Relaxed structures from a DFT study of an ordered monolayer of the carboxylic acid C3H6O2 (R-COOH → RCOO* + H*, R = ethyl, H* on a surface anion) on bare Cu2O(111)

They can include metastable forms, forms that only their symmetry keeps from distorting, and reference structures, such as a clean host or a free molecule. Many lattices were held, and may come from another functional. Learned potentials proposed many of the starting structures, and made any amorphous part.

A slab (32 Cu and 16 O atoms), relaxed in rev-vdW-DF2 with the first 24 atoms held:
48
Lattice="0 10.3618 0 -5.9824 0 0 0 0 30" pbc="T T F"
O -2.482 1.739 1
O -5.474 6.92 1
Cu -1.04 2.603 1.627
Cu -4.031 7.784 1.627
Cu -2.604 0.077 1.687
Cu -3.858 2.662 1.716
Cu -5.595 5.258 1.687
Cu -0.867 7.843 1.716
O -5.477 3.472 2.111
O -2.486 8.653 2.111
Cu -2.011 4.684 2.224
Cu -5.002 9.865 2.224
O -0.15 0.395 3.472
O -3.141 5.576 3.472
Cu -5.932 3.676 3.914
Cu -2.941 8.857 3.914
Cu -4.649 1.229 4.211
Cu -1.657 1.218 4.158
Cu -4.648 6.399 4.158
Cu -1.658 6.41 4.211
Cu -3.211 3.872 4.253
Cu -0.219 9.053 4.253
O -3.14 2.11 4.836
O -0.149 7.291 4.836
O -0.247 3.776 5.763
O -3.239 8.957 5.763
Cu -4.712 4.655 6.419
Cu -1.743 4.681 6.418
Cu -1.722 9.836 6.419
Cu -4.736 9.861 6.415
Cu -0.235 2.059 6.501
Cu -3.225 7.239 6.501
Cu -3.195 1.836 6.693
Cu -0.202 7.019 6.694
O -0.244 0.333 7.194
O -3.234 5.514 7.195
O -3.23 1.352 8.522
Cu -3.212 4.162 8.543
O -0.235 6.532 8.522
Cu -0.216 9.341 8.54
Cu -0.242 4.732 9.016
Cu -3.237 9.913 9.016
Cu -4.734 2.293 9.075
Cu -1.722 2.284 9.081
Cu -4.708 7.464 9.08
Cu -1.738 7.475 9.075
O -0.238 3.073 9.769
O -3.225 8.254 9.769

A slab (9 C, 32 Cu, 18 H and 22 O atoms), relaxed in rev-vdW-DF2 with the first 24 atoms held:
81
Lattice="0 10.3618 0 -5.9824 0 0 0 0 30" pbc="T T F"
O -2.482 1.739 1
O -5.474 6.92 1
Cu -1.04 2.603 1.627
Cu -4.031 7.784 1.627
Cu -2.604 0.077 1.687
Cu -3.858 2.662 1.716
Cu -5.595 5.258 1.687
Cu -0.867 7.843 1.716
O -5.477 3.472 2.111
O -2.486 8.653 2.111
Cu -2.011 4.684 2.224
Cu -5.002 9.865 2.224
O -0.15 0.395 3.472
O -3.141 5.576 3.472
Cu -5.933 3.676 3.914
Cu -2.941 8.857 3.914
Cu -4.649 1.229 4.211
Cu -1.657 1.218 4.158
Cu -4.649 6.399 4.158
Cu -1.658 6.41 4.211
Cu -3.211 3.872 4.253
Cu -0.219 9.053 4.253
O -3.14 2.11 4.836
O -0.149 7.291 4.836
O -0.23 3.811 5.79
O -3.245 9.039 5.781
Cu -1.706 4.695 6.53
Cu -3.224 7.318 6.544
Cu -0.227 2.124 6.613
Cu -4.729 4.675 6.552
Cu -4.724 9.887 6.579
Cu -1.745 9.885 6.553
Cu -3.168 2.154 6.668
Cu -0.203 7.242 6.666
O -3.215 5.562 7.22
O -0.247 0.385 7.317
O -3.221 2.23 8.504
O -0.273 7.234 8.491
Cu -1.837 8.151 8.826
Cu -3.232 0.423 8.884
Cu -4.773 3.159 8.913
Cu -1.679 3.014 9.126
Cu -3.213 5.627 9.081
Cu -4.765 8.175 9.092
Cu -0.464 0.189 9.171
Cu -0.18 5.553 9.286
O -3.238 9.094 9.671
O -0.219 3.796 9.983
H -2.861 9.171 10.644
H -5.962 3.615 10.943
O -3.116 5.743 10.939
O -0.386 0.198 11.06
O -5.137 6.754 11.087
H -5.015 0.951 11.454
C -4.072 6.323 11.605
O -4.061 1.269 11.658
O -2.071 9.271 11.885
C -1.023 9.936 12.024
H -1.906 2.238 12.18
C -4.025 2.499 12.166
H -2.477 3.934 12.15
O -5.04 3.208 12.297
C -2.65 2.937 12.59
C -3.826 6.523 13.088
H -3.457 7.561 13.185
H -5.389 9.576 13.348
H -3 5.871 13.412
C -0.392 10.077 13.397
H -5.912 6.927 13.529
H -0.174 0.786 13.558
H -5.408 5.263 13.891
C -5.089 6.316 13.926
C -2.533 3.013 14.121
H -1.53 3.369 14.398
H -1.421 8.438 14.396
H -3.278 3.707 14.538
C -1.243 9.514 14.529
H -2.687 2.025 14.583
H -2.226 10.01 14.568
H -4.913 6.597 14.976
H -0.741 9.665 15.497

A slab (9 C, 32 Cu, 18 H and 22 O atoms), relaxed in rev-vdW-DF2 with the first 24 atoms held:
81
Lattice="0 10.3618 0 -5.9824 0 0 0 0 30" pbc="T T F"
O -2.482 1.739 1
O -5.474 6.92 1
Cu -1.04 2.603 1.627
Cu -4.031 7.784 1.627
Cu -2.604 0.077 1.687
Cu -3.858 2.662 1.716
Cu -5.595 5.258 1.687
Cu -0.867 7.843 1.716
O -5.477 3.472 2.111
O -2.486 8.653 2.111
Cu -2.011 4.684 2.224
Cu -5.002 9.865 2.224
O -0.15 0.395 3.472
O -3.141 5.576 3.472
Cu -5.933 3.676 3.914
Cu -2.941 8.857 3.914
Cu -4.649 1.229 4.211
Cu -1.657 1.218 4.158
Cu -4.649 6.399 4.158
Cu -1.658 6.41 4.211
Cu -3.211 3.872 4.253
Cu -0.219 9.053 4.253
O -3.14 2.11 4.836
O -0.149 7.291 4.836
O -3.253 9.057 5.747
O -0.252 3.826 5.761
Cu -0.251 2.119 6.548
Cu -4.752 4.713 6.501
Cu -1.717 4.732 6.499
Cu -3.238 7.389 6.605
Cu -4.735 9.806 6.614
Cu -3.26 2.125 6.682
Cu -0.261 7.36 6.686
Cu -1.825 9.883 6.653
O -0.246 0.369 7.239
O -3.237 5.606 7.156
O -3.394 2.158 8.51
O -0.394 7.497 8.506
Cu -3.351 0.141 8.666
Cu -4.484 8.124 8.712
Cu -1.862 3.135 8.884
Cu -4.91 3.151 8.853
Cu -0.413 5.693 8.904
Cu -0.838 0.487 8.999
Cu -3.273 5.85 8.999
Cu -2.006 8.432 9.072
O -0.391 3.988 9.599
O -4.722 0.145 10.21
O -1.492 0.797 10.716
H -4.755 9.665 10.737
H -4.713 0.939 10.833
O -3.53 5.951 10.837
O -4.691 7.894 10.771
H -0.337 3.79 11.031
O -2.077 8.998 11.063
C -4.262 6.859 11.374
C -1.872 10.18 11.463
O -4.742 2.118 11.943
O -0.351 3.729 12.097
C -5.495 2.858 12.603
H -0.812 6.843 12.614
C -4.639 6.623 12.822
C -2.053 0.208 12.92
H -2.473 1.226 12.913
H -4.646 5.535 12.977
H -5.958 8.34 13.067
C -5.97 7.251 13.22
H -1.034 0.291 13.344
H -3.92 9.542 13.331
H -3.812 7.02 13.435
C -2.905 9.623 13.75
H -2.465 8.617 13.779
C -5.455 2.839 14.12
H -0.201 7.053 14.283
H -5.278 1.794 14.425
H -4.536 3.388 14.402
H -1.607 2.892 14.549
H -0.837 4.488 14.53
C -0.69 3.438 14.819
H -2.993 9.993 14.783
H -0.569 3.388 15.911

A slab (32 Cu and 16 O atoms), relaxed in rev-vdW-DF2 with the first 24 atoms held:
48
Lattice="0 10.3618 0 -5.9824 0 0 0 0 30" pbc="T T F"
O -2.482 1.739 1
O -5.474 6.92 1
Cu -1.04 2.603 1.627
Cu -4.031 7.784 1.627
Cu -2.604 0.077 1.687
Cu -3.858 2.662 1.716
Cu -5.595 5.258 1.687
Cu -0.867 7.843 1.716
O -5.477 3.472 2.111
O -2.486 8.653 2.111
Cu -2.011 4.684 2.224
Cu -5.002 9.865 2.224
O -0.15 0.395 3.472
O -3.141 5.576 3.472
Cu -5.933 3.676 3.914
Cu -2.941 8.857 3.914
Cu -4.649 1.229 4.211
Cu -1.657 1.218 4.158
Cu -4.649 6.399 4.158
Cu -1.658 6.41 4.211
Cu -3.211 3.872 4.253
Cu -0.219 9.053 4.253
O -3.14 2.11 4.836
O -0.149 7.291 4.836
O -0.231 3.773 5.765
O -3.223 8.95 5.766
Cu -1.733 4.638 6.444
Cu -4.697 4.683 6.384
Cu -4.723 9.821 6.445
Cu -1.706 9.861 6.387
Cu -0.219 2.058 6.509
Cu -3.212 7.234 6.51
Cu -3.193 1.837 6.692
Cu -0.205 7.01 6.691
O -0.211 0.328 7.192
O -3.201 5.504 7.196
O -3.236 1.378 8.525
O -0.235 6.547 8.524
Cu -3.483 4.221 8.586
Cu -0.47 9.402 8.581
Cu -1.752 2.374 9.045
Cu -0.133 4.748 9.025
Cu -4.732 7.547 9.032
Cu -3.125 9.939 9.013
Cu -4.761 2.265 9.106
Cu -1.757 7.447 9.093
O -0.246 3.092 9.779
O -3.228 8.278 9.756

A slab (3 C, 16 Cu, 6 H and 10 O atoms), relaxed in rev-vdW-DF2 with the first 12 atoms held:
35
Lattice="2.9912 -5.1809 0 2.9912 5.1809 0 0 0 30" pbc="T T F"
O 3.5 1.739 1
Cu 1.951 -2.578 1.627
Cu 3.378 0.077 1.687
Cu 2.124 2.662 1.716
O 3.496 -1.709 2.111
Cu 0.98 -0.497 2.224
O 2.842 -4.786 3.472
Cu 3.041 -1.505 3.914
Cu 1.334 1.229 4.211
Cu 4.325 1.218 4.158
Cu 2.772 3.872 4.253
O 2.842 2.11 4.836
O 2.766 -1.358 5.782
Cu 1.278 -0.487 6.529
Cu 4.25 -0.497 6.549
Cu 2.766 -3.066 6.563
Cu 2.773 2.098 6.672
O 5.755 0.373 7.264
O 2.727 2.106 8.514
Cu 1.316 -2.2 8.915
Cu 2.764 0.302 8.917
Cu 2.963 -4.935 9.119
Cu 4.192 -2.186 9.071
O 2.714 -1.339 9.78
H 2.207 -1.037 10.94
O 2.952 -4.909 10.989
O 1.756 -0.764 11.951
C 0.639 -0.108 11.985
H 3.98 0.382 12.92
H 4.858 1.928 12.86
C 0.127 0.22 13.369
C 4.781 0.97 13.393
H 0.926 0.795 13.87
H 3.06 4.445 13.92
H 4.488 1.179 14.433

A slab (3 C, 16 Cu, 6 H and 10 O atoms), relaxed in rev-vdW-DF2 with the first 12 atoms held:
35
Lattice="2.9912 -5.1809 0 2.9912 5.1809 0 0 0 30" pbc="T T F"
O 3.5 1.739 1
Cu 1.951 -2.578 1.627
Cu 3.378 0.077 1.687
Cu 2.124 2.662 1.716
O 3.496 -1.709 2.111
Cu 0.98 -0.497 2.224
O 2.842 -4.786 3.472
Cu 3.041 -1.505 3.914
Cu 1.334 1.229 4.211
Cu 4.325 1.218 4.158
Cu 2.772 3.872 4.253
O 2.842 2.11 4.836
O 2.763 -1.354 5.781
Cu 2.773 -3.075 6.538
Cu 1.28 -0.495 6.547
Cu 4.255 -0.505 6.549
Cu 2.794 2.066 6.671
O 5.757 0.369 7.263
O 2.756 2.065 8.511
Cu 1.311 -2.186 8.91
Cu 4.202 -2.184 8.909
Cu 2.768 -4.56 9.119
Cu 2.755 0.301 9.066
O 2.756 -1.403 9.768
H 2.745 -1.98 10.936
O 2.777 -4.57 10.991
O 2.731 -2.496 11.949
C 2.754 -3.792 11.986
H 4.808 -1.122 12.917
H 3.596 4.018 12.892
C 2.758 -4.392 13.373
C 2.723 4.446 13.406
H 3.654 -3.995 13.883
H 4.893 1.23 13.912
H 2.729 4.093 14.449

A slab (16 Cu and 8 O atoms), relaxed in rev-vdW-DF2 with the first 12 atoms held:
24
Lattice="2.9912 -5.1809 0 2.9912 5.1809 0 0 0 30" pbc="T T F"
O 3.5 1.739 1
Cu 1.951 -2.578 1.627
Cu 3.378 0.077 1.687
Cu 2.124 2.662 1.716
O 3.496 -1.709 2.111
Cu 0.98 -0.497 2.224
O 2.842 -4.786 3.472
Cu 3.041 -1.505 3.914
Cu 1.334 1.229 4.211
Cu 4.325 1.218 4.158
Cu 2.772 3.872 4.253
O 2.842 2.11 4.836
O 2.746 -1.398 5.764
Cu 1.245 -0.481 6.396
Cu 2.769 -3.111 6.511
Cu 4.26 -0.547 6.452
Cu 2.81 1.859 6.69
O 5.727 0.341 7.192
O 2.807 1.459 8.531
Cu 3.063 4.336 8.649
Cu 4.312 -2.723 9.033
Cu 2.705 -0.339 9.03
Cu 4.332 2.353 9.103
O 2.811 -2 9.771
